Relaxed structures: Fm-3m TbTe(100) on P63/mmc Mg(0001)

7 cells of TbTe(100) on 15 of Mg(0001), with [01-3] along [1-210]; the film is strained by +0.4% and −3.4% in the plane and +0.5% along its normal. The learned potential PET-MAD placed the film on the substrate, for up to three pairs of terminations. DFT then relaxed up to 6 Å on each side of the interface, with the rest of the substrate held and the rest of the film rigid, and the same atoms of each slab alone.

The interface (75 Mg, 28 Tb and 28 Te atoms), relaxed in r2SCAN+rVV10:
131
Lattice="-4.7126 -8.1625 0 10.9962 -8.1625 0 0 0 38.4" pbc="T T F"
Mg 3.142 -12.697 7.611
Mg 6.284 -12.697 7.611
Mg -1.571 -9.976 7.611
Mg 1.571 -9.976 7.611
Mg 4.713 -9.976 7.611
Mg 7.855 -9.976 7.611
Mg -3.142 -7.255 7.611
Mg 0 -7.255 7.611
Mg 3.142 -7.255 7.611
Mg 6.284 -7.255 7.611
Mg 9.425 -7.255 7.611
Mg -1.571 -4.534 7.611
Mg 1.571 -4.534 7.611
Mg 4.713 -4.534 7.611
Mg 0 -1.814 7.611
Mg 6.285 -14.512 10.227
Mg 1.572 -11.791 10.227
Mg 4.714 -11.791 10.227
Mg 7.856 -11.791 10.227
Mg -3.14 -9.07 10.227
Mg 0.001 -9.07 10.227
Mg 3.143 -9.07 10.227
Mg 6.285 -9.07 10.227
Mg 9.427 -9.07 10.227
Mg -1.57 -6.35 10.227
Mg 1.572 -6.35 10.227
Mg 4.714 -6.35 10.227
Mg 7.856 -6.35 10.227
Mg 0.001 -3.629 10.227
Mg 3.143 -3.629 10.227
Mg 3.142 -12.697 12.824
Mg 6.284 -12.697 12.824
Mg -1.571 -9.976 12.824
Mg 1.571 -9.976 12.824
Mg 4.713 -9.976 12.824
Mg 7.854 -9.976 12.824
Mg -3.142 -7.256 12.824
Mg 0 -7.256 12.824
Mg 3.142 -7.256 12.824
Mg 6.284 -7.256 12.824
Mg 9.425 -7.256 12.824
Mg -1.571 -4.535 12.824
Mg 1.571 -4.535 12.824
Mg 4.713 -4.535 12.824
Mg 0 -1.814 12.824
Mg 6.278 -14.509 15.407
Mg 4.704 -11.793 15.374
Mg 7.864 -11.799 15.401
Mg -3.134 -9.077 15.397
Mg -0.01 -9.056 15.442
Mg 3.142 -9.078 15.37
Mg 6.27 -9.082 15.4
Mg 9.44 -9.056 15.395
Mg 7.868 -6.355 15.398
Mg -1.563 -6.333 15.417
Mg 4.696 -6.348 15.386
Mg 3.14 -3.637 15.4
Mg 1.564 -11.807 15.455
Mg 1.579 -6.35 15.466
Mg 0.008 -3.618 15.479
Mg 1.564 -9.969 17.929
Mg 7.867 -9.967 17.878
Mg -3.15 -7.263 17.928
Mg 6.279 -7.26 17.872
Mg 3.175 -12.731 17.97
Mg 6.245 -12.664 17.96
Mg -1.588 -10.024 17.992
Mg 4.673 -10.007 17.965
Mg 3.164 -7.346 18.006
Mg 0.004 -7.21 18.02
Mg 9.47 -7.214 17.992
Mg 4.696 -4.578 18.029
Mg -0.027 -1.716 18.015
Mg -1.556 -4.494 18.052
Mg 1.555 -4.54 18.087
Te 7.653 -13.368 20.776
Te 1.678 -12.113 20.787
Te -0.827 -8.66 20.796
Te 2.673 -6.287 20.84
Te 0.355 -2.865 20.847
Te 5.316 -9.812 20.877
Te 8.723 -7.515 20.874
Tb 4.67 -12.745 21.299
Tb 8.346 -10.483 21.325
Tb 2.264 -9.213 21.311
Tb -3.916 -8.103 21.312
Tb 5.681 -6.841 21.309
Tb -0.339 -5.737 21.326
Tb 3.371 -3.417 21.31
Tb 7.703 -13.328 23.833
Tb 1.63 -12.156 23.838
Tb -0.836 -8.656 23.842
Tb 5.195 -9.822 23.895
Tb 8.846 -7.501 23.895
Tb 2.788 -6.331 23.868
Tb 0.26 -2.825 23.875
Te 4.666 -12.743 24.387
Te 8.232 -10.411 24.407
Te 2.177 -9.242 24.402
Te -3.846 -8.077 24.406
Te 5.809 -6.91 24.397
Te -0.259 -5.751 24.408
Te 3.308 -3.403 24.399
Te 7.694 -13.323 27.11
Te 1.635 -12.158 27.11
Te 5.226 -9.825 27.11
Te -0.834 -8.659 27.11
Te 8.816 -7.493 27.11
Te 2.757 -6.327 27.11
Te 0.289 -2.829 27.11
Tb 4.67 -12.744 27.749
Tb 8.26 -10.412 27.749
Tb 2.201 -9.245 27.749
Tb -3.858 -8.079 27.749
Tb 5.792 -6.913 27.749
Tb -0.267 -5.747 27.749
Tb 3.323 -3.415 27.749
Tb 7.697 -13.323 30.1
Tb 1.638 -12.157 30.1
Tb 5.229 -9.824 30.1
Tb -0.831 -8.658 30.1
Tb 8.819 -7.492 30.1
Tb 2.76 -6.326 30.1
Tb 0.291 -2.828 30.1
Te 4.668 -12.739 30.858
Te 8.259 -10.407 30.858
Te 2.2 -9.241 30.858
Te -3.859 -8.075 30.858
Te 5.791 -6.909 30.858
Te -0.269 -5.743 30.858
Te 3.322 -3.411 30.858

The strained slab of Fm-3m TbTe(100) alone (28 Tb and 28 Te atoms), relaxed in r2SCAN+rVV10:
56
Lattice="-4.7126 -8.1625 0 10.9962 -8.1625 0 0 0 24" pbc="T T F"
Te 7.709 -13.333 6.893
Te 1.648 -12.167 6.895
Te 5.238 -9.835 6.892
Te -0.82 -8.669 6.895
Te 8.83 -7.503 6.891
Te 2.772 -6.337 6.893
Te 0.302 -2.838 6.893
Tb 4.678 -12.75 7.638
Tb 8.267 -10.417 7.638
Tb 2.209 -9.251 7.638
Tb -3.851 -8.085 7.638
Tb 5.802 -6.92 7.638
Tb -0.258 -5.753 7.638
Tb 3.33 -3.422 7.638
Tb 7.706 -13.332 10.007
Tb 1.649 -12.168 10.008
Tb 5.241 -9.835 10.006
Tb -0.82 -8.668 10.008
Tb 8.828 -7.502 10.005
Tb 2.769 -6.336 10.007
Tb 0.303 -2.838 10.007
Te 4.678 -12.75 10.669
Te 8.269 -10.417 10.668
Te 2.21 -9.252 10.668
Te -3.851 -8.085 10.668
Te 5.798 -6.92 10.669
Te -0.261 -5.753 10.669
Te 3.332 -3.421 10.669
Te 7.693 -13.322 13.329
Te 1.634 -12.156 13.329
Te 5.225 -9.824 13.329
Te -0.834 -8.658 13.329
Te 8.816 -7.492 13.329
Te 2.756 -6.326 13.329
Te 0.288 -2.827 13.329
Tb 4.669 -12.742 13.968
Tb 8.26 -10.41 13.968
Tb 2.201 -9.244 13.968
Tb -3.859 -8.078 13.968
Tb 5.791 -6.912 13.968
Tb -0.268 -5.746 13.968
Tb 3.323 -3.414 13.968
Tb 7.696 -13.321 16.319
Tb 1.637 -12.155 16.319
Tb 5.228 -9.823 16.319
Tb -0.831 -8.657 16.319
Tb 8.819 -7.491 16.319
Tb 2.759 -6.325 16.319
Tb 0.291 -2.826 16.319
Te 4.668 -12.738 17.077
Te 8.258 -10.405 17.077
Te 2.199 -9.239 17.077
Te -3.86 -8.073 17.077
Te 5.79 -6.907 17.077
Te -0.269 -5.741 17.077
Te 3.321 -3.409 17.077
